Relaxed crystal structures

Ba3LaV3O12 (Cm), relaxed in r2SCAN+rVV10:
{"group": "Cm", "cell": {"a": 21.737, "b": 5.629, "c": 9.49, "beta": 93.26}, "sites": [["Ba", "2a", 0, 0, 0], ["Ba", "2a", 0.0573, 0, 0.6489], ["Ba", "2a", 0.1944, 0, 0.0029], ["Ba", "2a", 0.3952, 0, 0.9836], ["Ba", "2a", 0.538, 0, 0.3099], ["Ba", "2a", 0.8633, 0, 0.6494], ["La", "2a", 0.3197, 0, 0.3279], ["La", "2a", 0.6775, 0, 0.6381], ["V", "2a", 0.141, 0, 0.352], ["V", "2a", 0.259, 0, 0.6515], ["V", "2a", 0.4617, 0, 0.6555], ["V", "2a", 0.5942, 0, 0.966], ["V", "2a", 0.8, 0, 0.0052], ["V", "2a", 0.9216, 0, 0.3125], ["O", "2a", 0.0867, 0, 0.2158], ["O", "2a", 0.1874, 0, 0.7128], ["O", "2a", 0.2124, 0, 0.2883], ["O", "2a", 0.3136, 0, 0.7835], ["O", "2a", 0.4006, 0, 0.5279], ["O", "2a", 0.521, 0, 0.0293], ["O", "2a", 0.5334, 0, 0.5917], ["O", "2a", 0.6449, 0, 0.1047], ["O", "2a", 0.7451, 0, 0.8641], ["O", "2a", 0.848, 0, 0.3653], ["O", "2a", 0.8714, 0, 0.9394], ["O", "2a", 0.9701, 0, 0.4583], ["O", "4b", 0.1039, 0.2536, 0.8643], ["O", "4b", 0.1283, 0.2418, 0.4577], ["O", "4b", 0.2644, 0.249, 0.5488], ["O", "4b", 0.2971, 0.2455, 0.1038], ["O", "4b", 0.4345, 0.2524, 0.2133], ["O", "4b", 0.4572, 0.2417, 0.7625]]}

Ba2HoSbO6 (Fm-3m), relaxed in r2SCAN+rVV10:
{"group": "Fm-3m", "cell": {"a": 8.385}, "sites": [["Ba", "8c", 0.25, 0.25, 0.25], ["Ho", "4a", 0, 0, 0], ["Sb", "4b", 0.5, 0.5, 0.5], ["O", "24e", 0.263, 0, 0]]}

Ba4Ta2O9 (P63/m), relaxed in r2SCAN+rVV10:
{"group": "P6_3/m", "cell": {"a": 6.071, "c": 16.425}, "sites": [["Ba", "2a", 0, 0, 0.25], ["Ba", "2b", 0, 0, 0], ["Ba", "4f", "1/3", "2/3", 0.1325], ["Ta", "4f", "1/3", "2/3", 0.6594], ["O", "6h", 0.4745, 0.0446, 0.25], ["O", "12i", 0.109, 0.3547, 0.6081]]}

Ba2CaMoO6 (Fm-3m), relaxed in r2SCAN+rVV10:
{"group": "Fm-3m", "cell": {"a": 8.359}, "sites": [["Ba", "8c", 0.25, 0.25, 0.25], ["Ca", "4a", 0, 0, 0], ["Mo", "4b", 0.5, 0.5, 0.5], ["O", "24e", 0.2707, 0, 0]]}

Ba3Nb2O8 (R-3m), relaxed in r2SCAN+rVV10:
{"group": "R-3m", "cell": {"a": 6.01, "c": 21.357}, "sites": [["Ba", "3a", 0, 0, 0], ["Ba", "6c", 0, 0, 0.1995], ["Nb", "6c", 0, 0, 0.4056], ["O", "6c", 0, 0, 0.3195], ["O", "18h", 0.1673, 0.8327, 0.5652]]}

Ba3Ho4O9 (R32), relaxed in r2SCAN+rVV10:
{"group": "R32", "cell": {"a": 6.044, "c": 25.163}, "sites": [["Ba", "3a", 0, 0, 0], ["Ba", "6c", 0, 0, 0.4178], ["Ho", "6c", 0, 0, 0.1569], ["Ho", "6c", 0, 0, 0.282], ["O", "9d", 0.4392, 0, 0], ["O", "18f", 0.0131, 0.5643, 0.4437]]}

Ba2YBiO6 (Fm-3m), relaxed in r2SCAN+rVV10:
{"group": "Fm-3m", "cell": {"a": 8.574}, "sites": [["Ba", "8c", 0.25, 0.25, 0.25], ["Y", "4a", 0, 0, 0], ["Bi", "4b", 0.5, 0.5, 0.5], ["O", "24e", 0.257, 0, 0]]}

Ba2MgUO6 (Fm-3m), relaxed in r2SCAN+rVV10:
{"group": "Fm-3m", "cell": {"a": 8.357}, "sites": [["Ba", "8c", 0.25, 0.25, 0.25], ["Mg", "4a", 0, 0, 0], ["U", "4b", 0.5, 0.5, 0.5], ["O", "24e", 0.2512, 0, 0]]}

Ba2TmNbO6 (Fm-3m), relaxed in r2SCAN+rVV10:
{"group": "Fm-3m", "cell": {"a": 8.37}, "sites": [["Ba", "8c", 0.25, 0.25, 0.25], ["Tm", "4a", 0, 0, 0], ["Nb", "4b", 0.5, 0.5, 0.5], ["O", "24e", 0.2619, 0, 0]]}

BaLaAlO4 (P212121), relaxed in r2SCAN+rVV10:
{"group": "P2_12_12_1", "cell": {"a": 5.808, "b": 7.249, "c": 9.826}, "sites": [["Ba", "4a", 0.0112, 0.0874, 0.4184], ["La", "4a", 0.0164, 0.248, 0.8029], ["Al", "4a", 0.0164, 0.5274, 0.4164], ["O", "4a", 0.0053, 0.4157, 0.5761], ["O", "4a", 0.1169, 0.7508, 0.4487], ["O", "4a", 0.2408, 0.4353, 0.3161], ["O", "4a", 0.2421, 0.9857, 0.1722]]}

Ba3V2O8 (R-3m), relaxed in r2SCAN+rVV10:
{"group": "R-3m", "cell": {"a": 5.75, "c": 21.286}, "sites": [["Ba", "3a", 0, 0, 0], ["Ba", "6c", 0, 0, 0.205], ["V", "6c", 0, 0, 0.4072], ["O", "6c", 0, 0, 0.3274], ["O", "18h", 0.1618, 0.8382, 0.5655]]}

BaTi4O9 (Pmmn), relaxed in r2SCAN+rVV10:
{"group": "Pmmn", "origin": 2, "cell": {"a": 3.78, "b": 14.521, "c": 6.299}, "sites": [["Ba", "2a", 0.25, 0.25, 0.2097], ["Ti", "4e", 0.25, 0.5377, 0.6951], ["Ti", "4e", 0.25, 0.6286, 0.2488], ["O", "2b", 0.25, 0.75, 0.1578], ["O", "4e", 0.25, 0.0104, 0.3492], ["O", "4e", 0.25, 0.1, 0.7584], ["O", "4e", 0.25, 0.5946, 0.9397], ["O", "4e", 0.25, 0.6517, 0.5447]]}

BaCdAs2O7 (P-1), relaxed in r2SCAN+rVV10:
{"group": "P-1", "cell": {"a": 5.815, "b": 7.258, "c": 7.667, "alpha": 99.92, "beta": 90.85, "gamma": 97.81}, "sites": [["Ba", "2i", 0.1945, 0.2769, 0.4295], ["Cd", "2i", 0.185, 0.1647, 0.8976], ["As", "2i", 0.2908, 0.6694, 0.9], ["As", "2i", 0.3198, 0.7805, 0.3184], ["O", "2i", 0.093, 0.8197, 0.8913], ["O", "2i", 0.0983, 0.9064, 0.3186], ["O", "2i", 0.2112, 0.4557, 0.7805], ["O", "2i", 0.2889, 0.6165, 0.1171], ["O", "2i", 0.2918, 0.6488, 0.4764], ["O", "2i", 0.4162, 0.0936, 0.6723], ["O", "2i", 0.4403, 0.2265, 0.1264]]}
